Relaxed surfaces of TiHfZr2Si6Se2 (Pmma)

Miller indices refer to the conventional cell with roughly a = 3.6 Å, b = 3.6 Å, c = 31.5 Å. A slab's termination, or an adsorbate's site, needn't be the most stable one. Unless it was free, the lattice is the bulk crystal's, which may come from another functional.

A (001) slab (2 Hf, 4 Se, 12 Si, 2 Ti and 4 Zr atoms), relaxed in r2SCAN with the first 16 atoms held:
24
Lattice="3.6008 0 0 0 3.5948 0 0 0 44.2701" pbc="T T F"
Ti 0.9 0 12.712
Si 2.701 1.797 13.284
Si 0.9 1.797 14.872
Ti 2.701 0 15.444
Si 0.9 0 17.433
Si 2.701 1.797 17.436
Zr 0.9 1.797 19.583
Se 2.701 0 20.656
Se 0.9 1.797 22.955
Zr 2.701 0 24.025
Si 0.9 0 26.173
Si 2.701 1.797 26.173
Hf 0.9 1.797 28.303
Si 2.701 0 29.09
Si 0.9 0 30.635
Hf 2.701 1.797 31.422
Se 0.9 0 7.427
Zr 2.701 1.797 8.574
Si 2.701 0 10.716
Si 0.9 1.797 10.715
Si 2.701 0 33.556
Si 0.9 1.797 33.558
Zr 0.9 0 35.697
Se 2.701 1.797 36.848
